Relaxed crystal structures

K2HgS2 (I4/mmm), relaxed in r2SCAN:
{"group": "I4/mmm", "cell": {"a": 4.567, "c": 16.237}, "sites": [["K", "4e", 0, 0, 0.338], ["Hg", "2a", 0, 0, 0], ["S", "4e", 0, 0, 0.1421]]}

Rb2HgS2 (I4/mmm), relaxed in r2SCAN:
{"group": "I4/mmm", "cell": {"a": 4.8, "c": 16.499}, "sites": [["Rb", "4e", 0, 0, 0.3408], ["Hg", "2a", 0, 0, 0], ["S", "4e", 0, 0, 0.1398]]}

RbKHgS2 (P4/nmm), relaxed in r2SCAN:
{"group": "P4/nmm", "origin": 2, "cell": {"a": 4.691, "c": 16.391}, "sites": [["K", "2c", 0.25, 0.25, 0.9126], ["Rb", "2c", 0.25, 0.25, 0.5905], ["Hg", "2c", 0.25, 0.25, 0.2461], ["S", "2c", 0.25, 0.25, 0.1054], ["S", "2c", 0.25, 0.25, 0.3868]]}

Cs2HgS2 (I4/mmm), relaxed in r2SCAN:
{"group": "I4/mmm", "cell": {"a": 5.083, "c": 16.804}, "sites": [["Cs", "4e", 0, 0, 0.3434], ["Hg", "2a", 0, 0, 0], ["S", "4e", 0, 0, 0.1372]]}
